Relaxed crystal structures

FeScSe3 (P-6m2), relaxed in r2SCAN+rVV10:
{"group": "P-6m2", "cell": {"a": 3.998, "c": 8.298}, "sites": [["Fe", "1a", 0, 0, 0], ["Sc", "1d", "1/3", "2/3", 0.5], ["Se", "1c", "1/3", "2/3", 0], ["Se", "2g", 0, 0, 0.3174]]}

FeScSe3 (Cmc21), relaxed in r2SCAN+rVV10:
{"group": "Cmc2_1", "cell": {"a": 3.853, "b": 20.001, "c": 6.302}, "sites": [["Fe", "4a", 0, 0.6144, 0.86], ["Sc", "4a", 0, 0.1661, 0.2767], ["Se", "4a", 0, 0.0611, -0.0016], ["Se", "4a", 0, 0.2774, 0.5294], ["Se", "4a", 0, 0.3946, 0.9892]]}

FeScSe3 (C2/m), relaxed in r2SCAN+rVV10:
{"group": "C2/m", "cell": {"a": 16.782, "b": 3.877, "c": 7.577, "beta": 102.87}, "sites": [["Fe", "4i", 0.0829, 0, 0.7925], ["Sc", "4i", 0.3353, 0, 0.6825], ["Se", "4i", 0.1687, 0, 0.0843], ["Se", "4i", 0.1694, 0, 0.5724], ["Se", "4i", 0.4971, 0, 0.2587]]}

FeScSe3 (P21/m), relaxed in r2SCAN+rVV10:
{"group": "P2_1/m", "cell": {"a": 5.387, "b": 3.857, "c": 11.505, "beta": 89.45}, "sites": [["Fe", "2e", 0.0226, 0.25, 0.0921], ["Sc", "2e", 0.249, 0.75, 0.4103], ["Se", "2e", 0.7516, 0.75, 0.0833], ["Se", "2e", 0.2885, 0.25, 0.2489], ["Se", "2e", 0.7516, 0.75, 0.4253]]}

FeScSe3 (Ibam), relaxed in r2SCAN+rVV10:
{"group": "Ibam", "cell": {"a": 16.205, "b": 10.689, "c": 5.442}, "sites": [["Fe", "8f", 0.3302, 0, 0.25], ["Sc", "8j", 0.0853, 0.1264, 0], ["Se", "8j", 0.0813, 0.8747, 0], ["Se", "8j", 0.2525, 0.1333, 0], ["Se", "8j", 0.0816, 0.3804, 0]]}

FeScSe3 (C2/m), relaxed in r2SCAN+rVV10:
{"group": "C2/m", "cell": {"a": 20.177, "b": 3.826, "c": 6.294, "beta": 90.37}, "sites": [["Fe", "4i", 0.1138, 0.5, 0.3979], ["Sc", "4i", 0.1655, 0, 0.9872], ["Se", "4i", 0.0604, 0, 0.257], ["Se", "4i", 0.2221, 0.5, 0.2443], ["Se", "4i", 0.3945, 0, 0.232]]}

Fe2Se3 (Pmmn), relaxed in r2SCAN+rVV10:
{"group": "Pmmn", "origin": 1, "cell": {"a": 11.222, "b": 3.767, "c": 5.615}, "sites": [["Fe", "4f", 0.1556, 0, 0.9739], ["Se", "2a", 0, 0, 0.7134], ["Se", "4f", 0.3327, 0, 0.7552]]}

FeScSe3 (P-1), relaxed in r2SCAN+rVV10:
{"group": "P-1", "cell": {"a": 7.699, "b": 6.636, "c": 46.085, "alpha": 89.66, "beta": 89.7, "gamma": 54.54}, "sites": [["Fe", "2i", 0.1293, 0.0094, 0.0201], ["Fe", "2i", 0.3704, 0.0162, 0.0628], ["Fe", "2i", 0.8819, -0.007, 0.0627], ["Fe", "2i", 0.6202, 0.0058, 0.1054], ["Fe", "2i", 0.8967, -0.0133, 0.1456], ["Fe", "2i", 0.1435, -0.02, 0.1883], ["Fe", "2i", 0.6384, -0.0062, 0.1887], ["Fe", "2i", 0.3827, 0.001, 0.2325], ["Sc", "2i", -0.005, 0.7831, 0.2721], ["Sc", "2i", -0.0039, 0.2589, 0.3137], ["Sc", "2i", 0.5118, 0.2592, 0.313], ["Sc", "2i", 0.0046, 0.7536, 0.3548], ["Sc", "2i", 0.5006, 0.2531, 0.3963], ["Sc", "2i", 0.0009, 0.7522, 0.4383], ["Sc", "2i", 0.5016, 0.7515, 0.4372], ["Sc", "2i", 0.5002, 0.2507, 0.4791], ["Se", "2i", 0.2522, 0.2483, 0.0212], ["Se", "2i", 0.756, 0.2598, 0.0213], ["Se", "2i", 0.2602, 0.7402, 0.0601], ["Se", "2i", 0.7567, 0.7398, 0.0653], ["Se", "2i", 0.2583, 0.2444, 0.1045], ["Se", "2i", 0.7422, 0.2572, 0.1042], ["Se", "2i", 0.2588, 0.7527, 0.1466], ["Se", "2i", 0.7758, 0.7343, 0.1468], ["Se", "2i", 0.2569, 0.2525, 0.1908], ["Se", "2i", 0.7593, 0.2529, 0.1856], ["Se", "2i", 0.2794, 0.7308, 0.2298], ["Se", "2i", 0.7573, 0.741, 0.2296], ["Se", "2i", 0.2464, 0.2732, 0.2731], ["Se", "2i", 0.757, 0.2603, 0.2728], ["Se", "2i", 0.2492, 0.7616, 0.3131], ["Se", "2i", 0.7592, 0.7575, 0.3128], ["Se", "2i", 0.2562, 0.2594, 0.3537], ["Se", "2i", 0.7538, 0.2524, 0.3551], ["Se", "2i", 0.2495, 0.7505, 0.397], ["Se", "2i", 0.7547, 0.7562, 0.3968], ["Se", "2i", 0.254, 0.2519, 0.4378], ["Se", "2i", 0.7476, 0.2518, 0.4378], ["Se", "2i", 0.2562, 0.7478, 0.4785], ["Se", "2i", 0.745, 0.7536, 0.4786]]}

FeScSe3 (Fmm2), relaxed in r2SCAN+rVV10:
{"group": "Fmm2", "cell": {"a": 7.721, "b": 22.979, "c": 10.805}, "sites": [["Fe", "8b", 0.25, 0.25, 0.1322], ["Fe", "8c", 0, 0.1611, 0.623], ["Sc", "8d", 0.2348, 0, -0.0086], ["Sc", "8c", 0, 0.0829, 0.2324], ["Se", "8d", 0.2446, 0, 0.2414], ["Se", "8c", 0, 0.083, -0.0067], ["Se", "8c", 0, 0.0795, 0.4868], ["Se", "16e", 0.2592, 0.1669, 0.2561], ["Se", "8c", 0, 0.2552, 0.9989]]}

FeScSe3 (P3m1), relaxed in r2SCAN+rVV10:
{"group": "P3m1", "cell": {"a": 3.856, "c": 9.343}, "sites": [["Se", "1a", 0, 0, 0], ["Sc", "1b", "1/3", "2/3", 0.1478], ["Se", "1c", "2/3", "1/3", 0.3237], ["Fe", "1c", "2/3", "1/3", 0.5732], ["Se", "1b", "1/3", "2/3", 0.6698]]}

FeScSe3 (I41/amd), relaxed in r2SCAN+rVV10:
{"group": "I4_1/amd", "origin": 2, "cell": {"a": 7.615, "c": 32.204}, "sites": [["Fe", "8e", 0, 0.25, 0.2084], ["Fe", "8c", 0, 0, 0], ["Sc", "16h", 0, 0.9863, 0.3315], ["Se", "16h", 0, 0.9906, 0.2478], ["Se", "16h", 0, 0.0006, 0.077], ["Se", "16h", 0, 0.0066, 0.4156]]}

FeScSe3 (C2/m), relaxed in r2SCAN+rVV10:
{"group": "C2/m", "cell": {"a": 6.475, "b": 11.214, "c": 36.017, "beta": 93.4}, "sites": [["Fe", "2a", 0, 0, 0], ["Fe", "2d", 0, 0.5, 0.5], ["Fe", "4g", 0, 0.3333, 0], ["Fe", "4i", 0.0254, 0, 0.0773], ["Fe", "4i", 0.0493, 0, 0.1495], ["Fe", "8j", 0.051, 0.3335, 0.154], ["Sc", "4h", 0, 0.1666, 0.5], ["Sc", "4i", 0.0788, 0, 0.2362], ["Sc", "4i", 0.2255, 0, 0.6762], ["Sc", "4i", 0.4701, 0, 0.4112], ["Sc", "8j", 0.2255, 0.3341, 0.6762], ["Se", "4i", 0.1222, 0, 0.3681], ["Se", "4i", 0.1886, 0, 0.5429], ["Se", "4i", 0.2697, 0, 0.8086], ["Se", "4i", 0.3229, 0, 0.962], ["Se", "4i", 0.3751, 0, 0.1145], ["Se", "4i", 0.4268, 0, 0.2795], ["Se", "8j", 0.0737, 0.1668, 0.7201], ["Se", "8j", 0.1226, 0.3332, 0.3677], ["Se", "8j", 0.1308, 0.1686, 0.8855], ["Se", "8j", 0.1802, 0.1677, 0.038], ["Se", "8j", 0.177, 0.3371, 0.5429], ["Se", "8j", 0.2297, 0.1666, 0.1914]]}
